Relaxed crystal structures

MnSeO4 (Cmcm), relaxed in r2SCAN+U+rVV10:
{"group": "Cmcm", "cell": {"a": 5.559, "b": 8.263, "c": 6.763}, "sites": [["Mn", "4a", 0, 0, 0], ["Se", "4c", 0, 0.3574, 0.25], ["O", "8f", 0, 0.2521, 0.0464], ["O", "8g", 0.2437, 0.4754, 0.25]]}

Mn2O2(SeO3) (P21/m), relaxed in r2SCAN+U+rVV10:
{"group": "P2_1/m", "cell": {"a": 3.791, "b": 10.57, "c": 5.051, "beta": 110.02}, "sites": [["Mn", "4f", 0.3364, 0.0548, 0.1829], ["Se", "2e", 0.2137, 0.25, 0.6078], ["O", "4f", 0.8271, 0.0369, 0.1557], ["O", "4f", 0.4985, 0.128, 0.5597], ["O", "2e", 0.3136, 0.25, 0.9592]]}

Mn2Se2O7 (C2), relaxed in r2SCAN+U+rVV10:
{"group": "C2", "cell": {"a": 9.288, "b": 3.787, "c": 8.429, "beta": 98.42}, "sites": [["Mn", "4c", 0.1748, 0, 0.0803], ["Se", "4c", 0.9887, 0.654, 0.3209], ["O", "4c", 0.173, 0.5023, 0.0435], ["O", "4c", 0.9991, -0.0133, 0.1827], ["O", "4c", 0.3137, 0.0627, 0.3019], ["O", "2b", 0, 0.9396, 0.5]]}

Mn2Se2O7 (Cm), relaxed in r2SCAN+U+rVV10:
{"group": "Cm", "cell": {"a": 6.103, "b": 15.566, "c": 3.433, "beta": 117.22}, "sites": [["Mn", "4b", 0, 0.1117, 0], ["Se", "4b", 0.0046, 0.3276, 0.2068], ["O", "2a", 0.0008, 0, 0.028], ["O", "4b", 0.008, 0.2359, 0.9412], ["O", "4b", 0.2586, 0.3815, 0.2432], ["O", "4b", 0.2654, 0.1159, 0.8051]]}

Mn2O3 (C2/m), relaxed in r2SCAN+U+rVV10:
{"group": "C2/m", "cell": {"a": 5.86, "b": 2.822, "c": 6.464, "beta": 81.73}, "sites": [["Mn", "4i", 0.3612, 0, 0.2103], ["O", "4i", 0.6788, 0, 0.3247], ["O", "2a", 0, 0, 0]]}

Mn2O2(SeO4) (C2), relaxed in r2SCAN+U+rVV10:
{"group": "C2", "cell": {"a": 9.51, "b": 3.78, "c": 5.8, "beta": 102.45}, "sites": [["Mn", "4c", 0.1833, 0, 0.124], ["Se", "2b", 0, 0.7499, 0.5], ["O", "4c", 0.1831, 0.5013, 0.0694], ["O", "4c", 0.0102, -0.004, 0.2624], ["O", "4c", 0.3499, 0.0282, 0.4385]]}

Mn2O2(SeO4) (C2), relaxed in r2SCAN:
{"group": "C2", "cell": {"a": 9.53, "b": 3.775, "c": 5.877, "beta": 101.65}, "sites": [["Mn", "4c", 0.1871, 0, 0.128], ["Se", "2b", 0, 0.7505, 0.5], ["O", "4c", 0.1854, 0.5015, 0.0727], ["O", "4c", 0.0156, -0.0053, 0.2672], ["O", "4c", 0.3507, 0.028, 0.4316]]}

Mn2Se2O7 (C2), relaxed in HSE06:
{"group": "C2", "cell": {"a": 9.511, "b": 3.761, "c": 8.743, "beta": 97.47}, "sites": [["Mn", "4c", 0.1892, 0, 0.0924], ["Se", "4c", 1.0005, 0.6552, 0.3276], ["O", "4c", 0.1809, 0.5034, 0.0491], ["O", "4c", 0.0228, -0.0155, 0.1997], ["O", "4c", 0.3301, 0.0697, 0.2958], ["O", "2b", 0, 0.9309, 0.5]]}

Mn2O3 (R-3), relaxed in r2SCAN+U+rVV10:
{"group": "R-3", "cell": {"a": 4.994, "c": 14.129}, "sites": [["Mn", "6c", 0, 0, 0.3627], ["Mn", "6c", 0, 0, 0.1595], ["O", "18f", 0.3199, 0.0332, 0.2426]]}

Mn2Se2O7 (R3), relaxed in r2SCAN+U+rVV10:
{"group": "R3", "cell": {"a": 5.092, "c": 21.055}, "sites": [["Mn", "3a", 0, 0, 0.3294], ["Mn", "3a", 0, 0, 0.6666], ["Se", "3a", 0, 0, 0.0896], ["Se", "3a", 0, 0, 0.9076], ["O", "3a", 0, 0, 0.1657], ["O", "9b", 0.3061, -0.0031, 0.0608], ["O", "9b", 0.7032, 0.0065, 0.9447]]}

Mn2Se2O7 (C2), relaxed in r2SCAN+U+rVV10:
{"group": "C2", "cell": {"a": 9.937, "b": 5.702, "c": 6.007, "beta": 106.01}, "sites": [["Mn", "4c", 0.0669, 0, 0.2926], ["Se", "4c", 0.2955, 0.9534, 0.8131], ["O", "2a", 0, 0.1102, 0], ["O", "4c", 0.1221, 0.9454, 0.6299], ["O", "4c", 0.3454, 0.2342, 0.8176], ["O", "4c", 0.3706, 0.8274, 0.6231]]}
